Relaxed surfaces of GaSeCl (Pnnm)

Miller indices refer to the conventional cell with roughly a = 5.5 Å, b = 14.1 Å, c = 3.8 Å. A slab's termination, or an adsorbate's site, needn't be the most stable one. Unless it was free, the lattice is the bulk crystal's, which may come from another functional.

A (010) slab (4 Cl, 4 Ga and 4 Se atoms), relaxed in r2SCAN+rVV10:
12
Lattice="3.7771 0 0 0 5.5709 0 0 0 26.1845" pbc="T T F"
Cl 1.889 1.355 6.897
Se 0 4.16 8.335
Ga 1.889 2.642 8.619
Ga 0 5.436 10.399
Se 1.889 1.376 10.693
Cl 0 4.089 12.08
Cl 0 1.482 14.104
Se 1.889 4.195 15.491
Ga 0 0.135 15.786
Ga 1.889 2.929 17.566
Se 0 1.411 17.849
Cl 1.889 4.216 19.287
